Relaxed point defects in Al2MgGeN4 (Pmn21)

Each is one defect in a periodic cell, named by the atoms that it adds and removes. Nearby atoms may have rearranged, and its site needn't be the most stable one. Unless it was free, the lattice is the bulk crystal's, which may come from another functional.

N in place of one Al atom (Al15Ge8Mg8N33, charge -1, atomic moments summing to 0.7 μB), loosely relaxed in r2SCAN:
64
Lattice="6.3902 5.4445 -5.0776 6.3902 -5.4445 -5.0776 -6.3902 5.4445 -5.0776" pbc="T T T"
N 6.349 4.537 -13.13
Al 4.763 3.596 -12.703
Al 7.975 3.617 -12.686
N 1.67 3.809 -10.874
N 6.471 1.089 -10.829
N 4.699 3.584 -10.82
N 8.097 3.602 -10.801
N 1.743 9.016 -10.816
N 3.514 0.737 -10.7
N 9.598 0.879 -10.656
N 3.246 6.333 -10.557
Al 4.847 1.816 -10.172
Al 8.026 1.837 -10.159
Ge 3.17 4.46 -10.178
Mg 6.387 4.526 -10.16
Al 1.622 7.26 -10.161
Mg 0.072 9.993 -10.145
N 1.144 1.031 -9.783
N 1.283 1.761 -8.499
N 3.181 -1.09 -8.271
N 9.573 -1.069 -8.324
N 4.923 1.9 -8.28
N 7.885 1.871 -8.275
N 3.189 4.339 -8.283
N -1.494 7.304 -8.314
N 1.485 7.306 -8.28
N -1.572 1.858 -8.226
N 6.368 -0.856 -8.138
N -0.043 4.58 -8.099
N 6.409 4.617 -8.03
Mg 3.157 0.927 -7.839
Al 1.546 3.602 -7.773
Mg 3.196 6.332 -7.688
Al 4.794 -1.801 -7.612
Al 7.977 -1.788 -7.587
Ge -0.124 0.895 -7.563
Mg 9.537 0.871 -7.585
Ge 6.386 0.959 -7.621
Al -1.625 3.634 -7.585
Al 4.805 3.641 -7.609
Al 7.999 3.629 -7.605
Mg -3.182 6.377 -7.576
Ge -0.011 6.409 -7.619
N 1.711 3.548 -5.846
N 4.659 -1.824 -5.728
N 0.02 1.047 -5.708
N 6.387 1.1 -5.748
N -1.667 3.506 -5.716
N 4.716 3.621 -5.734
N 6.367 -4.248 -5.568
N 3.186 0.906 -5.637
Mg 0 4.549 -5.171
Ge 3.183 -0.9 -5.086
Mg 6.381 -0.889 -5.129
Al 1.616 1.831 -5.088
Al 4.787 1.843 -5.116
Ge -3.142 4.49 -5.087
Ge 3.19 4.488 -5.12
Al 4.713 -3.551 -5.017
Al -1.57 1.804 -5.018
N 3.183 -1.039 -3.209
N 1.519 1.888 -3.197
N -1.443 1.852 -3.111
Ge 0.079 0.998 -2.459

N in place of one Al atom (Al15Ge8Mg8N33, charge -3, atomic moments summing to 0.7 μB), loosely relaxed in r2SCAN:
64
Lattice="6.3902 5.4445 -5.0776 6.3902 -5.4445 -5.0776 -6.3902 5.4445 -5.0776" pbc="T T T"
N 6.385 4.527 -13.189
Al 4.799 3.6 -12.715
Al 7.987 3.607 -12.713
N 1.798 3.71 -10.884
N 6.44 1.101 -10.789
N 4.744 3.544 -10.841
N 8.109 3.569 -10.829
N 1.725 8.991 -10.815
N 3.408 0.756 -10.688
N 3.197 6.333 -10.661
N 9.593 0.893 -10.583
Al 4.798 1.786 -10.163
Ge 3.314 4.521 -10.178
Mg 6.412 4.474 -10.166
Al 1.614 7.245 -10.157
Al 8.024 1.82 -10.145
N 1.175 3.128 -9.78
N 3.195 -1.118 -8.294
N 9.587 -1.081 -8.26
N 7.891 1.838 -8.262
N -1.462 1.851 -8.288
N 4.931 1.857 -8.272
N 3.26 4.389 -8.312
N -1.495 7.302 -8.278
N 1.494 7.278 -8.272
N 6.371 -0.887 -8.121
N 6.415 4.51 -8.119
N -0.08 4.626 -8.032
Al 1.572 3.537 -7.887
Al 7.961 -1.892 -7.693
Mg 3.234 0.853 -7.738
Mg 9.608 0.898 -7.685
Al 4.789 -1.858 -7.637
Ge -0.029 0.894 -7.551
Ge 6.399 0.927 -7.614
Al -1.598 3.603 -7.603
Al 4.819 3.615 -7.607
Al 7.983 3.602 -7.61
Mg 3.212 6.326 -7.6
Ge -0.017 6.411 -7.576
N 1.538 1.746 -7.51
N 6.212 -4.538 -5.864
N 4.657 -1.873 -5.766
N 1.713 3.69 -5.781
N -0.13 0.932 -5.659
N 6.397 1.06 -5.732
N -1.688 3.508 -5.742
N 4.684 3.557 -5.728
N 3.278 0.82 -5.552
Al 1.585 1.814 -5.444
Mg -0.005 4.541 -5.187
Al 4.882 -3.627 -5.105
Ge 3.2 -0.964 -5.075
Mg 6.27 -0.884 -5.066
Al -1.62 1.794 -5.06
Al 4.784 1.811 -5.075
Ge -3.158 4.486 -5.106
Ge 3.187 4.497 -5.084
Mg 6.423 4.559 -5.137
N 1.467 1.838 -3.345
N 3.185 -1.104 -3.197
N -1.522 1.852 -3.214
Ge 0.003 0.932 -2.564
Mg 3.138 0.916 -2.544

N in place of one Al atom (Al15Ge8Mg8N33, charge -5, atomic moments summing to 0.7 μB), loosely relaxed in r2SCAN:
64
Lattice="6.3902 5.4445 -5.0776 6.3902 -5.4445 -5.0776 -6.3902 5.4445 -5.0776" pbc="T T T"
N 6.434 4.542 -13.134
Al 4.83 3.58 -12.792
Al 7.97 3.599 -12.651
N 4.624 3.531 -10.898
N 6.418 1.166 -10.792
N 8.098 3.596 -10.775
N 1.707 8.963 -10.8
N 3.433 0.676 -10.649
N 9.557 0.979 -10.62
Ge 2.979 4.383 -10.549
N 3.201 6.298 -10.455
Al 4.751 1.804 -10.14
Al 8.01 1.832 -10.122
Mg 6.31 4.429 -10.133
Al 1.588 7.2 -10.143
Mg 0.068 10.013 -10.142
N 1.791 3.424 -9.669
N 9.839 -1.044 -8.557
Al 7.961 -1.808 -8.411
N 3.145 -1.129 -8.25
N 6.132 -0.84 -8.344
N -1.502 1.812 -8.255
N 7.862 1.85 -8.255
N 4.923 1.882 -8.262
N -1.504 7.233 -8.254
N 1.447 7.298 -8.261
N 6.399 4.526 -8.075
Al 1.629 3.578 -7.894
N -0.068 4.557 -7.865
Mg 3.2 0.892 -7.757
Mg 3.19 6.367 -7.662
Al 4.766 -1.841 -7.627
Ge 6.402 0.85 -7.618
Mg 9.508 0.76 -7.626
Al -1.629 3.55 -7.582
Al 7.967 3.591 -7.597
Mg -3.256 6.352 -7.563
Ge -0.022 6.384 -7.568
Ge -0.05 0.905 -7.494
Al 4.856 3.582 -7.491
N 3.226 4.41 -7.469
N 1.504 1.815 -7.393
N 8.241 -0.859 -6.897
N 6.23 -4.495 -5.758
N 4.723 -1.872 -5.726
N 6.396 0.958 -5.716
N -1.752 3.411 -5.735
N 3.279 0.803 -5.554
N -0.151 0.884 -5.614
N 4.873 3.45 -5.636
Al 1.562 1.746 -5.376
Ge 3.274 4.498 -5.438
N 1.619 3.635 -5.268
Mg -0.138 4.586 -5.338
Mg 6.565 -1.083 -5.229
Al 4.794 -3.661 -5.077
Ge 3.233 -0.968 -5.052
Ge -3.169 4.415 -5.066
Al -1.626 1.733 -4.985
Al 4.82 1.729 -5.045
N 1.477 1.743 -3.311
N 3.185 -1.115 -3.176
N -1.493 1.861 -3.147
Ge 0.016 0.946 -2.479

N in place of one Ge atom (Al16Ge7Mg8N33, charge +1), loosely relaxed in r2SCAN:
64
Lattice="6.3902 5.4445 -5.0776 6.3902 -5.4445 -5.0776 -6.3902 5.4445 -5.0776" pbc="T T T"
N 6.391 4.898 -13.091
Al 4.773 3.717 -12.663
Al 8.007 3.715 -12.664
N 6.391 1.078 -10.798
N 1.688 3.524 -10.794
N 4.676 3.597 -10.798
N 8.105 3.599 -10.799
N 1.698 9.047 -10.808
N 3.17 0.881 -10.584
N 9.611 0.88 -10.584
N 3.164 6.297 -10.62
Mg 6.39 4.564 -10.267
Al 1.589 7.288 -10.151
Al 1.538 1.767 -10.137
Al 4.785 1.831 -10.143
Al 7.997 1.833 -10.143
Ge 3.163 4.466 -10.146
N 3.224 -1.069 -8.266
N 9.556 -1.07 -8.267
N 4.889 1.85 -8.258
N 7.892 1.851 -8.259
N 3.139 4.306 -8.266
N -1.465 7.395 -8.258
N 1.464 7.393 -8.259
N 6.39 -0.883 -8.063
N -1.233 1.712 -8.148
N 1.232 1.711 -8.148
N 0.001 4.608 -8.099
N 6.389 4.562 -8.145
Mg 3.182 6.353 -7.667
Al 4.811 -1.861 -7.625
Al 7.969 -1.861 -7.625
Mg 3.172 0.884 -7.645
Ge 6.391 0.949 -7.599
Mg 9.608 0.884 -7.646
N -0.001 1.023 -7.601
Al -1.518 3.609 -7.591
Al 1.519 3.607 -7.591
Al 4.795 3.615 -7.623
Al 7.984 3.615 -7.623
Ge -0.001 6.441 -7.597
N 0 1.098 -6.07
N 6.389 -4.406 -5.788
N 4.703 -1.921 -5.716
N 6.39 1.075 -5.722
N -1.701 3.589 -5.734
N 1.701 3.589 -5.734
N 4.692 3.602 -5.729
N 3.226 0.851 -5.542
Al -1.623 1.81 -5.176
Al 1.623 1.811 -5.177
Al 4.851 -3.677 -5.057
Ge 3.227 -0.98 -5.066
Mg 6.39 -0.9 -5.137
Al 4.8 1.843 -5.072
Ge -3.192 4.488 -5.066
Ge 3.192 4.488 -5.067
Mg 0 4.55 -5.083
Mg 6.39 4.569 -5.092
N -1.475 1.826 -3.281
N 1.475 1.827 -3.282
N 3.25 -1.138 -3.187
Ge 0.001 0.929 -2.582
Mg 3.208 0.909 -2.589

N in place of one Ge atom (Al16Ge7Mg8N33, charge -1), loosely relaxed in r2SCAN:
64
Lattice="6.3902 5.4445 -5.0776 6.3902 -5.4445 -5.0776 -6.3902 5.4445 -5.0776" pbc="T T T"
N 6.39 4.202 -13.065
Mg 3.317 6.332 -12.751
Al 4.784 3.518 -12.708
Al 7.997 3.518 -12.708
N 6.391 1.094 -10.796
N 4.631 3.548 -10.813
N 8.15 3.548 -10.813
N 1.679 3.569 -10.796
Mg 6.391 4.628 -10.761
N 1.683 9.024 -10.817
N 3.214 6.307 -10.656
N 3.136 0.895 -10.541
N 9.644 0.894 -10.54
Ge 3.189 4.48 -10.151
Al 1.615 7.25 -10.163
Al 1.52 1.826 -10.085
Al 4.778 1.828 -10.125
Al 8.003 1.828 -10.124
Mg 0 9.963 -9.987
N 3.196 -1.102 -8.255
N 9.584 -1.101 -8.254
N 3.196 4.348 -8.266
N -1.565 7.187 -8.279
N 1.565 7.187 -8.279
N 4.876 1.83 -8.243
N 7.904 1.829 -8.243
N -1.263 1.942 -8.162
N 1.263 1.942 -8.163
N 6.39 4.568 -8.199
N 6.39 -0.88 -8.08
N 0 4.626 -8.059
Mg 3.073 0.887 -7.674
Al 4.807 -1.84 -7.617
Al 7.974 -1.84 -7.617
Ge 6.39 0.941 -7.596
N 0 1.335 -7.597
Al 4.825 3.616 -7.64
Al 7.955 3.616 -7.641
Al -1.566 3.698 -7.58
Al 1.565 3.698 -7.58
Mg 3.257 6.319 -7.616
Ge 0 6.44 -7.609
N -0.001 1.317 -6.05
N 6.391 -4.424 -5.74
N 4.711 -1.876 -5.718
N 6.39 1.059 -5.722
N 4.707 3.58 -5.739
N -1.731 3.653 -5.715
N 1.731 3.653 -5.715
N 3.176 0.864 -5.578
Al -1.6 1.866 -5.156
Al 1.599 1.867 -5.158
Ge 3.201 -0.963 -5.074
Mg 6.39 -0.893 -5.08
Al 4.774 1.805 -5.085
Mg -0.001 4.563 -5.1
Al 4.871 -3.619 -5.007
Ge -3.239 4.495 -5.044
Ge 3.239 4.495 -5.044
N -1.463 1.85 -3.251
N 1.463 1.85 -3.252
N 3.194 -1.096 -3.19
Ge 0 0.907 -2.562
Mg 3.133 0.875 -2.539

N in place of one Ge atom (Al16Ge7Mg8N33, charge -3), loosely relaxed in r2SCAN:
64
Lattice="6.3902 5.4445 -5.0776 6.3902 -5.4445 -5.0776 -6.3902 5.4445 -5.0776" pbc="T T T"
N 6.391 4.341 -13.089
Mg 3.394 6.357 -12.778
Al 4.811 3.585 -12.718
Al 7.969 3.584 -12.718
N 6.391 1.074 -10.801
N 4.624 3.527 -10.819
N 8.157 3.527 -10.819
N 1.687 3.625 -10.824
N 1.701 9.015 -10.803
N 3.216 6.304 -10.652
N 3.181 0.862 -10.59
N 9.6 0.861 -10.589
Mg 6.39 4.546 -10.524
Al 1.508 1.813 -10.265
Al 1.619 7.251 -10.168
Al 4.77 1.808 -10.132
Al 8.011 1.808 -10.131
Ge 3.187 4.477 -10.132
Mg 0 10.044 -10.049
N -1.31 1.914 -8.415
N 1.312 1.914 -8.416
N 3.18 -1.058 -8.277
N 9.599 -1.059 -8.277
N -1.537 7.243 -8.287
N 1.535 7.242 -8.287
N 4.859 1.81 -8.249
N 7.922 1.81 -8.249
N 3.172 4.335 -8.249
N 6.389 -0.876 -8.105
N 6.39 4.446 -8.12
N -0.001 4.669 -8.114
Mg 2.998 0.913 -7.7
Al 4.772 -1.798 -7.608
Al 8.007 -1.798 -7.607
Ge 6.391 0.942 -7.613
N 0.001 1.931 -7.606
Al -1.466 3.572 -7.623
Al 1.465 3.572 -7.623
Al 4.808 3.598 -7.617
Al 7.973 3.597 -7.616
Mg -3.186 6.298 -7.605
Mg 3.185 6.297 -7.604
Ge -0.001 6.446 -7.627
N 6.391 -4.426 -5.924
N 4.703 -1.821 -5.747
N 6.39 1.07 -5.737
N -1.707 3.567 -5.737
N 1.707 3.567 -5.737
N 4.69 3.57 -5.726
N 3.174 0.859 -5.574
Al 4.883 -3.633 -5.187
Ge 3.204 -0.968 -5.055
Mg 6.389 -0.891 -5.101
Al 4.77 1.807 -5.09
Ge -3.203 4.472 -5.069
Mg 0 4.512 -5.128
Ge 3.204 4.471 -5.068
N 0 0.993 -4.977
Al -1.598 1.814 -5.009
Al 1.598 1.815 -5.009
N 3.217 -1.109 -3.171
N -1.615 1.909 -3.108
N 1.613 1.909 -3.108
Ge -0.001 0.916 -2.886

N in place of one Ge atom (Al16Ge7Mg8N33, charge -5), loosely relaxed in r2SCAN:
64
Lattice="6.3902 5.4445 -5.0776 6.3902 -5.4445 -5.0776 -6.3902 5.4445 -5.0776" pbc="T T T"
Mg 6.232 5.068 -14.668
N 6.409 4.276 -12.83
Mg 3.302 6.314 -12.752
Al 4.782 3.557 -12.669
Al 8.021 3.556 -12.665
N 9.515 0.81 -10.788
N 6.411 1.095 -10.78
N 4.603 3.506 -10.79
N 8.223 3.517 -10.784
N 1.689 3.629 -10.824
N 1.716 9.039 -10.774
N 3.227 0.856 -10.633
Mg 6.414 4.522 -10.617
N 3.161 6.268 -10.608
Al 1.567 1.829 -10.207
Al 1.627 7.281 -10.156
Al 4.774 1.801 -10.102
Al 8.054 1.8 -10.138
Mg 0.024 4.536 -10.144
Ge 3.184 4.465 -10.108
N -1.455 1.241 -8.759
N 1.604 1.908 -8.416
N 9.574 -1.111 -8.28
N -1.505 7.226 -8.269
N 1.529 7.251 -8.289
N 3.194 -1.053 -8.23
N 4.916 1.826 -8.219
N 7.935 1.825 -8.249
N 3.239 4.353 -8.237
N 6.421 4.455 -8.171
N 6.423 -0.86 -8.093
N 0.027 4.61 -8.062
Mg 3.226 6.315 -7.767
Mg 3.101 0.921 -7.66
Al 4.812 -1.818 -7.647
Al 8.001 -1.83 -7.6
Ge 6.425 0.948 -7.593
Al 1.589 3.51 -7.648
Al 4.866 3.632 -7.582
Al 7.975 3.623 -7.587
Mg -3.189 6.326 -7.605
Ge 0.03 6.425 -7.595
N -1.394 1.949 -7.459
Al -1.561 3.707 -7.501
N 6.463 -4.372 -6.01
N 1.727 3.549 -5.751
N 4.74 -1.805 -5.748
N 6.411 1.066 -5.717
N 4.743 3.622 -5.675
N 3.25 0.872 -5.551
N -1.665 3.718 -5.627
Al -1.5 1.783 -5.547
Al 4.831 -3.669 -5.371
N 0.058 0.978 -5.064
Al 4.823 1.851 -5.068
Mg 0.065 4.538 -5.1
Ge 3.21 4.493 -5.084
Ge 3.247 -0.955 -5.049
Al 1.646 1.806 -5.043
Ge -3.207 4.503 -5.025
N 3.215 -1.064 -3.172
N 1.639 1.913 -3.164
N -1.557 1.913 -3.142
Ge 0.018 0.931 -2.941

N in place of one Ge atom (Al16Ge7Mg8N33, charge -7), loosely relaxed in r2SCAN:
64
Lattice="6.3902 5.4445 -5.0776 6.3902 -5.4445 -5.0776 -6.3902 5.4445 -5.0776" pbc="T T T"
N 5.466 5.223 -13.31
N 6.571 4.283 -12.789
Mg 3.655 6.265 -12.782
Al 8.182 3.587 -12.668
Al 4.748 3.676 -12.71
N 6.444 1.175 -10.763
N 8.355 3.536 -10.763
N 4.637 3.581 -10.808
N 1.644 3.662 -10.83
N 9.619 0.795 -10.658
Mg 6.519 4.548 -10.631
N 3.202 6.321 -10.65
N 1.489 8.955 -10.627
N 3.231 1.002 -10.534
Ge 3.176 4.503 -10.157
Al 1.574 1.872 -10.13
Al 4.805 1.872 -10.099
Al 1.592 7.213 -10.124
Al 8.154 1.857 -10.047
Mg -0.06 10.089 -9.922
N -1.924 2.362 -8.608
N 3.235 -1.058 -8.436
N 1.528 1.992 -8.366
N 9.423 -1.138 -8.279
N 3.217 4.406 -8.273
N -1.498 7.334 -8.3
N 6.396 -0.827 -8.234
N 7.928 1.84 -8.181
N 4.931 1.86 -8.236
N 1.577 7.235 -8.243
N 6.381 4.501 -8.134
N -0.002 4.672 -7.966
Al 4.813 -1.813 -7.837
Mg 3.066 0.907 -7.783
Al 7.88 -1.811 -7.626
Ge 6.419 0.933 -7.602
Al 1.577 3.586 -7.628
Al 4.809 3.625 -7.618
Al -1.715 3.763 -7.59
Mg 3.241 6.316 -7.618
Mg -3.211 6.477 -7.584
Ge 0.018 6.502 -7.575
Al 7.902 3.602 -7.455
N -3.363 4.569 -7.345
N 4.846 -1.921 -6.051
N 6.45 -4.407 -5.848
N 1.719 3.604 -5.759
N 3.191 0.985 -5.725
N 6.38 0.987 -5.709
N -1.635 3.546 -5.664
N 4.71 3.576 -5.742
N 0.025 1.031 -5.433
Ge -3.259 4.501 -5.353
Al 4.852 -3.59 -5.174
Al 1.593 1.798 -5.163
Mg 0.032 4.575 -5.231
Al -1.53 1.778 -5.095
Al 4.754 1.793 -5.125
Mg 6.281 -0.981 -4.991
Ge 3.529 -0.942 -5.003
Ge 3.21 4.449 -5.046
N -1.524 1.82 -3.215
N 1.511 1.905 -3.208
Ge 0.025 0.905 -2.688

N in place of one Ge atom (Al16Ge7Mg8N33, charge -2, atomic moments summing to 0.7 μB), loosely relaxed in r2SCAN:
64
Lattice="6.3902 5.4445 -5.0776 6.3902 -5.4445 -5.0776 -6.3902 5.4445 -5.0776" pbc="T T T"
N 6.39 4.38 -13.084
Mg 3.377 6.355 -12.767
Al 4.82 3.583 -12.713
Al 7.96 3.583 -12.713
N 6.391 1.062 -10.791
N 4.628 3.52 -10.818
N 8.153 3.52 -10.819
N 1.685 3.619 -10.81
N 1.697 9.011 -10.804
N 3.171 0.86 -10.576
N 9.61 0.86 -10.575
N 3.214 6.303 -10.648
Mg 6.39 4.545 -10.514
Al 1.51 1.804 -10.308
Al 1.614 7.247 -10.164
Al 4.773 1.804 -10.126
Al 8.008 1.804 -10.126
Ge 3.196 4.477 -10.144
Mg 0 10.024 -10.058
N -1.252 1.929 -8.418
N 1.252 1.929 -8.419
N 3.176 -1.06 -8.269
N 9.603 -1.061 -8.27
N 3.186 4.335 -8.257
N -1.528 7.236 -8.281
N 1.528 7.236 -8.281
N 4.858 1.811 -8.243
N 7.922 1.811 -8.243
N 6.39 -0.879 -8.099
N 6.39 4.459 -8.138
N 0 4.634 -8.079
Mg 3.013 0.911 -7.689
N 0 1.937 -7.719
Al 4.776 -1.796 -7.603
Al 8.004 -1.796 -7.602
Ge 6.39 0.938 -7.608
Al -1.538 3.629 -7.61
Al 1.538 3.628 -7.61
Al 4.819 3.597 -7.616
Al 7.96 3.597 -7.616
Mg -3.187 6.304 -7.603
Mg 3.187 6.305 -7.603
Ge 0 6.434 -7.61
N 6.39 -4.44 -5.927
N 4.705 -1.825 -5.732
N 6.39 1.063 -5.733
N -1.717 3.563 -5.738
N 1.717 3.563 -5.738
N 4.694 3.566 -5.726
N 3.176 0.858 -5.57
Al 4.881 -3.64 -5.23
Ge 3.194 -0.968 -5.066
Mg 6.39 -0.889 -5.089
N 0 1.015 -5.059
Al 4.776 1.803 -5.086
Ge -3.214 4.467 -5.06
Mg 0 4.503 -5.121
Ge 3.214 4.466 -5.06
Al -1.606 1.813 -5.001
Al 1.606 1.813 -5.001
N 3.204 -1.109 -3.179
N -1.603 1.905 -3.104
N 1.602 1.905 -3.104
Ge 0 0.913 -2.875

N in place of one Ge atom (Al16Ge7Mg8N33, charge -4, atomic moments summing to 0.6 μB), loosely relaxed in r2SCAN:
64
Lattice="6.3902 5.4445 -5.0776 6.3902 -5.4445 -5.0776 -6.3902 5.4445 -5.0776" pbc="T T T"
N 6.41 4.308 -12.962
Al 4.801 3.568 -12.701
Al 8.01 3.575 -12.678
Mg 3.266 6.26 -12.677
N 6.416 1.095 -10.778
N 4.62 3.523 -10.812
N 8.203 3.528 -10.793
N 1.691 3.622 -10.822
N 1.705 9.041 -10.771
N 9.563 0.836 -10.729
Mg 6.411 4.552 -10.656
N 3.215 0.867 -10.63
N 3.149 6.273 -10.587
Al 1.56 1.827 -10.173
Al 4.778 1.812 -10.115
Al 8.049 1.809 -10.132
Mg 0.024 4.533 -10.144
Ge 3.188 4.458 -10.107
Al 1.614 7.27 -10.14
Mg -0.015 10.171 -9.904
N -1.485 1.317 -8.662
N 1.584 1.935 -8.388
N 9.58 -1.116 -8.283
N -1.506 7.225 -8.27
N 1.537 7.257 -8.274
N 3.194 -1.047 -8.224
N 4.916 1.828 -8.232
N 7.943 1.821 -8.239
N 3.247 4.376 -8.237
N 6.423 4.465 -8.162
N 6.421 -0.865 -8.083
N 0.034 4.622 -8.055
Mg 3.089 0.932 -7.662
Mg 3.23 6.329 -7.729
Al 4.81 -1.815 -7.645
Al 8.002 -1.834 -7.599
Ge 6.418 0.947 -7.595
Al 1.606 3.54 -7.64
Al 4.859 3.625 -7.607
Al 7.982 3.619 -7.6
Mg -3.197 6.335 -7.608
Ge 0.031 6.436 -7.592
N -1.428 1.979 -7.459
Al -1.546 3.768 -7.479
N 6.453 -4.403 -5.974
N 4.738 -1.836 -5.744
N 6.407 1.063 -5.717
N 1.735 3.57 -5.744
N 4.74 3.596 -5.698
N 3.243 0.861 -5.551
N -1.681 3.722 -5.616
Al 4.865 -3.683 -5.334
Al -1.55 1.81 -5.345
Ge 3.242 -0.962 -5.055
N 0.054 0.999 -5.12
Al 1.642 1.812 -5.057
Al 4.811 1.825 -5.07
Mg 0.064 4.545 -5.087
Ge 3.222 4.489 -5.079
Ge -3.21 4.525 -5.01
N 3.222 -1.07 -3.169
N -1.555 1.919 -3.215
N 1.619 1.907 -3.167
Ge 0.02 0.925 -2.939

N in place of one Ge atom (Al16Ge7Mg8N33, charge -6, atomic moments summing to 0.7 μB), loosely relaxed in r2SCAN:
64
Lattice="6.3902 5.4445 -5.0776 6.3902 -5.4445 -5.0776 -6.3902 5.4445 -5.0776" pbc="T T T"
N 5.455 5.229 -13.347
N 6.554 4.317 -12.828
Mg 3.611 6.287 -12.799
Al 8.148 3.593 -12.705
Al 4.745 3.69 -12.714
N 6.432 1.151 -10.764
N 8.306 3.516 -10.793
N 1.659 3.649 -10.824
N 4.635 3.579 -10.813
N 9.615 0.801 -10.655
N 3.208 6.326 -10.653
N 1.534 8.979 -10.665
N 3.229 0.986 -10.551
Mg 6.494 4.559 -10.623
Ge 3.18 4.509 -10.151
Al 8.116 1.831 -10.068
Al 1.58 1.864 -10.109
Al 4.799 1.867 -10.101
Mg -0.065 4.473 -10.088
Al 1.607 7.229 -10.135
Mg -0.057 10.09 -9.952
N -1.889 2.375 -8.606
N 3.233 -1.055 -8.42
N 9.419 -1.132 -8.283
N 1.565 1.98 -8.345
N 3.219 4.415 -8.27
N 1.567 7.242 -8.254
N -1.495 7.334 -8.291
N 6.391 -0.826 -8.208
N 7.931 1.845 -8.197
N 4.929 1.854 -8.232
N 6.382 4.508 -8.131
N -0.004 4.67 -7.991
Al 4.808 -1.803 -7.812
Mg 3.08 0.896 -7.74
Al 7.886 -1.809 -7.618
Ge 6.426 0.943 -7.6
Al 1.585 3.581 -7.629
Al 4.81 3.626 -7.624
Al -1.678 3.751 -7.56
Mg 3.236 6.323 -7.623
Mg -3.215 6.505 -7.566
Ge 0.017 6.494 -7.576
Al 7.92 3.619 -7.49
N -3.328 4.577 -7.471
N 4.818 -1.885 -6.004
N 6.449 -4.392 -5.842
N 1.726 3.585 -5.756
N 6.39 1.002 -5.706
N -1.645 3.556 -5.658
N 4.703 3.56 -5.745
N 3.218 0.888 -5.623
N 0.023 1.041 -5.439
Ge -3.243 4.518 -5.341
Al 4.858 -3.602 -5.17
Mg 0.038 4.558 -5.203
Al -1.53 1.78 -5.083
Al 1.59 1.786 -5.131
Al 4.774 1.801 -5.105
Ge 3.436 -1.029 -5.026
Ge 3.211 4.448 -5.048
N -1.52 1.837 -3.195
N 1.503 1.909 -3.196
Ge 0.024 0.908 -2.674

Mg in place of one N atom (Al16Ge8Mg9N31, charge +1), loosely relaxed in r2SCAN:
64
Lattice="6.3902 5.4445 -5.0776 6.3902 -5.4445 -5.0776 -6.3902 5.4445 -5.0776" pbc="T T T"
N 6.389 4.6 -13.185
Al 4.8 3.658 -12.752
Al 7.978 3.657 -12.751
Mg 6.388 5.112 -10.926
N 6.39 1.149 -10.788
N 4.777 3.624 -10.803
N 7.999 3.623 -10.801
N 1.749 3.67 -10.828
N 1.73 9.025 -10.754
N 3.154 0.836 -10.703
N 9.626 0.835 -10.703
N 3.264 6.351 -10.625
Al 4.657 1.758 -10.264
Al 8.122 1.757 -10.265
Al 1.594 1.873 -10.273
Ge 3.241 4.529 -10.14
Al 1.623 7.27 -10.143
Mg 6.388 3.181 -9.428
N -1.55 1.98 -8.439
N 1.549 1.98 -8.439
N 7.846 1.962 -8.351
N 3.195 -0.995 -8.27
N 9.583 -0.995 -8.27
N 4.932 1.961 -8.349
N 3.204 4.427 -8.267
N -1.5 7.324 -8.264
N 1.498 7.325 -8.264
N 6.389 -0.813 -8.102
N -0.001 4.633 -8.081
N 6.39 4.549 -7.952
Mg 3.155 0.99 -7.674
Mg 9.623 0.99 -7.674
Ge 0 1.185 -7.73
Mg 3.205 6.377 -7.7
Al 4.786 -1.738 -7.604
Al 7.993 -1.739 -7.605
Ge 6.39 0.983 -7.614
Al -1.594 3.664 -7.649
Al 1.593 3.664 -7.649
Ge -0.001 6.441 -7.615
Al 4.73 3.687 -7.513
Al 8.049 3.687 -7.512
N 6.39 -4.332 -5.801
N 4.64 -1.775 -5.75
N -1.677 3.583 -5.75
N 1.675 3.582 -5.75
N 6.389 1.104 -5.744
N 4.66 3.58 -5.677
N 3.124 0.906 -5.547
Al 4.795 -3.571 -5.195
Ge 3.146 -0.917 -5.063
Mg 6.389 -0.884 -5.108
Al 4.766 1.826 -5.065
Ge -3.171 4.484 -5.062
Ge 3.17 4.483 -5.063
Mg -0.001 4.576 -5.132
Mg 6.39 4.593 -5.137
Al -1.521 1.857 -4.982
Al 1.518 1.856 -4.983
N 3.184 -1.018 -3.19
N -1.522 1.948 -3.112
N 1.52 1.947 -3.113
Mg 3.183 0.932 -2.623
Ge -0.001 0.987 -2.615

Mg in place of one N atom (Al16Ge8Mg9N31, charge +3), loosely relaxed in r2SCAN:
64
Lattice="6.3902 5.4445 -5.0776 6.3902 -5.4445 -5.0776 -6.3902 5.4445 -5.0776" pbc="T T T"
N 6.389 4.67 -13.069
Al 4.78 3.664 -12.702
Al 7.997 3.664 -12.704
N 6.39 1.163 -10.789
N 1.734 3.611 -10.836
N 4.76 3.62 -10.778
N 8.017 3.62 -10.78
N 1.689 9.048 -10.784
N 3.105 0.865 -10.688
N 9.675 0.864 -10.687
Mg 6.389 4.987 -10.73
N 3.187 6.338 -10.655
Al 4.634 1.748 -10.276
Al 8.146 1.748 -10.277
Al 1.569 1.865 -10.192
Mg -0.001 10.038 -10.15
Ge 3.207 4.513 -10.149
Al 1.576 7.289 -10.149
Mg 6.389 3.039 -9.417
N 7.846 1.95 -8.355
N 4.932 1.95 -8.354
N 3.198 -1.014 -8.274
N 9.58 -1.015 -8.274
N -1.504 1.946 -8.303
N 1.503 1.946 -8.303
N 3.19 4.434 -8.282
N -1.494 7.356 -8.263
N 1.492 7.355 -8.263
N 6.389 -0.83 -8.103
N -0.001 4.643 -8.091
N 6.389 4.603 -8.148
Mg 3.206 0.969 -7.682
Mg 9.573 0.969 -7.683
Mg 3.216 6.389 -7.708
Al 4.802 -1.772 -7.635
Al 7.977 -1.773 -7.634
Ge 6.39 0.963 -7.61
Ge -0.001 1.112 -7.646
Al -1.591 3.707 -7.647
Al 1.589 3.707 -7.647
Al 4.731 3.698 -7.556
Al 8.048 3.698 -7.556
Ge -0.001 6.454 -7.617
N 6.389 -4.35 -5.782
N 4.654 -1.833 -5.759
N -1.712 3.655 -5.762
N 1.711 3.655 -5.762
N 6.389 1.09 -5.75
N 4.7 3.603 -5.706
N 3.202 0.892 -5.576
Al 4.819 -3.579 -5.115
Ge 3.181 -0.933 -5.072
Mg 6.389 -0.884 -5.13
Al 4.812 1.844 -5.07
Al -1.758 1.957 -5.076
Al 1.753 1.955 -5.077
Ge -3.224 4.519 -5.065
Ge 3.222 4.518 -5.064
Mg -0.001 4.593 -5.123
N -1.471 1.905 -3.253
N 1.468 1.905 -3.254
N 3.198 -1.011 -3.206
Mg 3.172 0.945 -2.632
Ge -0.001 0.982 -2.578
